Relaxed surfaces of ZnOSCa (P63mc)

Miller indices refer to the conventional cell with roughly a = 3.8 Å, c = 11.4 Å. A slab's termination, or an adsorbate's site, needn't be the most stable one. Unless it was free, the lattice is the bulk crystal's, which may come from another functional.

A (10-10) slab (8 Ca, 8 O, 8 S and 8 Zn atoms), relaxed in r2SCAN:
32
Lattice="3.7499 0 0 0 11.3341 0 0 0 28.0099" pbc="T T F"
O 0 2.811 7.903
Zn 0 1.019 8.082
S 1.875 11.087 8.543
Ca 1.875 3.738 8.611
S 0 5.916 9.554
Ca 0 9.079 9.882
Zn 1.875 0.93 10.707
O 1.875 2.827 10.723
Zn 1.875 6.575 10.759
O 1.875 8.503 10.901
Ca 0 3.587 11.748
S 0 11.323 11.796
S 1.875 5.695 12.95
Ca 1.875 9.203 13.048
O 0 2.836 13.904
Zn 0 0.941 13.959
Zn 0 6.608 14.051
O 0 8.503 14.106
Ca 1.875 3.536 14.962
S 1.875 0.028 15.06
S 0 5.656 16.214
Ca 0 9.254 16.262
O 1.875 2.836 17.109
Zn 1.875 0.908 17.251
Zn 1.875 6.597 17.303
O 1.875 8.494 17.287
Ca 0 3.412 18.127
S 0 0.249 18.456
Ca 1.875 9.405 19.399
S 1.875 5.42 19.467
Zn 0 6.686 19.928
O 0 8.478 20.107

A (10-10) slab (8 Ca, 8 O, 8 S and 8 Zn atoms), relaxed in r2SCAN:
32
Lattice="3.7499 0 0 0 11.3341 0 0 0 26.9274" pbc="T T F"
S 0 5.999 7.428
Ca 0 8.743 7.83
Zn 1.875 6.493 8.61
O 1.875 8.492 8.814
O 1.875 2.852 8.869
Zn 1.875 1.086 9.123
Ca 0 3.796 9.475
S 0 11.165 9.503
S 1.875 5.778 10.87
Ca 1.875 9.136 10.967
Zn 0 0.971 11.744
O 0 2.849 11.683
Zn 0 6.626 11.964
O 0 8.52 12.032
Ca 1.875 3.534 12.725
S 1.875 0.038 12.798
S 0 5.705 14.129
Ca 0 9.201 14.203
O 1.875 2.853 14.895
Zn 1.875 0.959 14.963
Zn 1.875 6.638 15.184
O 1.875 8.516 15.244
Ca 0 3.469 15.96
S 0 0.111 16.058
S 1.875 5.498 17.424
Ca 1.875 9.463 17.453
Zn 0 6.753 17.804
O 0 2.825 18.114
O 0 8.519 18.059
Zn 0 0.826 18.317
Ca 1.875 3.076 19.097
S 1.875 0.331 19.499

A (21-30) slab (18 Ca, 18 O, 18 S and 18 Zn atoms), relaxed in r2SCAN:
72
Lattice="9.9212 0 0 0 11.3341 0 0 0 26.0669" pbc="T T F"
O 0.195 2.821 7.785
S 2.182 11.112 7.846
Zn 0.313 1.014 7.968
Ca 2.08 3.793 8.075
S 4.139 5.768 8.175
Ca 4.189 9.182 8.505
O 6.54 2.827 8.991
O 6.15 8.488 8.996
Ca 8.569 3.648 9.136
Zn 5.947 6.678 9.11
S 8.567 11.187 9.076
Zn 6.646 1.04 9.215
S 0.64 5.834 9.435
Ca 0.754 9.195 9.691
Zn 2.827 0.914 9.797
O 2.831 2.822 9.901
Zn 2.797 6.567 9.916
O 2.818 8.483 10.071
Ca 4.962 3.601 10.294
S 4.956 11.315 10.339
S 7.109 5.682 10.806
Ca 7.116 9.203 10.832
Zn 9.244 0.915 11.141
O 9.237 2.815 11.156
Zn 9.266 6.612 11.188
O 9.253 8.512 11.257
Ca 1.411 3.56 11.554
S 1.449 11.332 11.561
S 3.546 5.69 12.007
Ca 3.577 9.184 12.092
Zn 5.645 0.938 12.415
O 5.635 2.83 12.363
Zn 5.676 6.604 12.476
O 5.699 8.497 12.49
S 7.798 0.034 12.804
Ca 7.772 3.494 12.753
S 9.918 5.701 13.263
Ca 0.023 9.161 13.314
Zn 2.119 0.937 13.591
O 2.097 2.83 13.576
Zn 2.15 6.605 13.651
O 2.16 8.497 13.704
Ca 4.219 3.517 13.975
S 4.249 0.023 14.06
S 6.346 5.665 14.506
Ca 6.384 9.227 14.513
O 8.463 2.845 14.81
Zn 8.451 0.945 14.879
Zn 8.473 6.582 14.926
O 8.48 8.482 14.911
Ca 0.68 3.536 15.235
S 0.686 0.015 15.261
S 2.839 5.648 15.728
Ca 2.834 9.268 15.773
O 4.977 2.816 15.996
Zn 4.998 0.9 16.151
O 4.964 8.489 16.166
Zn 4.969 6.581 16.27
Ca 7.041 3.528 16.376
S 7.155 0.167 16.632
Zn 1.149 6.707 16.852
Ca 9.147 9.315 16.931
Zn 1.848 1.011 16.956
S 9.15 5.52 16.991
O 1.645 2.821 17.07
O 1.255 8.494 17.076
Ca 3.606 3.515 17.562
S 3.656 0.101 17.891
Ca 5.715 9.46 17.992
Zn 7.482 6.681 18.099
S 5.613 5.445 18.221
O 7.601 8.488 18.282

A (20-21) slab (14 Ca, 14 O, 14 S and 14 Zn atoms), relaxed in r2SCAN with the first 24 atoms held:
56
Lattice="3.7499 0 0 1.8749 22.8996 0 0 0 27.344" pbc="T T F"
Zn 1.875 6.086 11.528
S 1.875 22.306 11.665
O 1.875 7.964 11.797
S 3.75 16.542 11.933
Ca 3.75 2.892 12.164
Zn 1.875 11.696 12.332
Ca 3.75 20.028 12.432
O 1.875 13.574 12.601
Zn 1.875 17.306 13.136
S 3.75 10.626 13.272
O 1.875 19.184 13.405
S 1.875 4.862 13.54
Ca 3.75 14.111 13.772
Zn 3.75 0.016 13.939
Ca 1.875 8.348 14.039
O 3.75 1.894 14.208
Zn 3.75 5.626 14.743
S 3.75 21.845 14.88
O 3.75 7.504 15.012
S 1.875 16.082 15.147
Ca 1.875 2.431 15.379
Zn 3.75 11.235 15.547
Ca 1.875 19.568 15.647
O 3.75 13.113 15.816
Zn 3.75 0.922 8.099
O 3.75 2.724 8.227
S 3.75 22.531 8.406
S 1.875 17.316 8.637
Ca 1.875 3.506 9.06
Ca 1.875 20.13 9.243
Zn 3.75 12.086 9.69
O 3.75 13.862 9.743
Zn 3.75 17.727 9.825
S 1.875 10.778 10.01
S 3.75 5.515 10.306
O 3.75 19.665 10.288
Ca 1.875 14.808 10.391
Zn 1.875 0.454 10.674
Ca 3.75 8.691 10.88
O 1.875 2.332 11.054
Zn 3.75 16.839 16.343
O 3.75 18.732 16.649
S 1.875 10.412 16.674
Ca 1.875 13.562 16.854
S 3.75 4.216 17.004
Zn 3.75 22.281 17.127
Ca 3.75 8.228 17.211
O 1.875 1.363 17.37
Zn 1.875 5.48 17.461
O 1.875 7.216 17.869
Ca 3.75 1.565 18.345
S 3.75 15.399 18.397
S 1.875 21.637 18.374
Ca 3.75 19.254 18.861
Zn 1.875 16.556 19.03
O 1.875 18.304 19.493

A (11-20) slab (12 Ca, 12 O, 12 S and 12 Zn atoms), relaxed in r2SCAN:
48
Lattice="6.495 0 0 0 11.3341 0 0 0 24.3947" pbc="T T F"
S 2.325 0.015 7.366
S 4.17 5.682 7.366
Ca 2.226 3.581 7.651
Ca 4.269 9.248 7.651
O 0.228 2.814 7.76
O 6.267 8.481 7.76
Zn 0.4 1.005 7.921
Zn 6.095 6.672 7.921
Zn 3.251 0.923 9.295
Zn 3.244 6.59 9.295
O 3.269 2.826 9.416
Ca 5.418 3.594 9.354
S 1.068 5.656 9.369
O 3.226 8.493 9.416
Ca 1.077 9.261 9.354
S 5.427 11.323 9.369
S 2.181 0.03 11.241
S 4.314 5.697 11.241
Zn 0.002 0.942 11.283
O 6.475 2.834 11.255
Ca 2.147 3.51 11.279
Zn 6.493 6.609 11.283
O 0.02 8.501 11.255
Ca 4.348 9.177 11.279
Zn 3.249 0.942 13.112
O 3.228 2.834 13.14
Ca 5.395 3.51 13.115
Zn 3.246 6.609 13.112
O 3.267 8.501 13.14
Ca 1.1 9.177 13.115
S 5.428 0.03 13.154
S 1.067 5.697 13.154
O 0.022 2.826 14.979
Ca 2.171 3.594 15.04
S 4.316 5.656 15.025
O 6.473 8.493 14.979
Ca 4.324 9.261 15.04
S 2.179 11.323 15.025
Zn 0.003 0.923 15.1
Zn 6.492 6.59 15.1
Zn 3.648 1.005 16.474
Zn 2.847 6.672 16.474
O 3.475 2.814 16.635
O 3.02 8.481 16.635
Ca 5.473 3.581 16.743
Ca 1.022 9.248 16.743
S 5.572 0.015 17.028
S 0.923 5.682 17.028
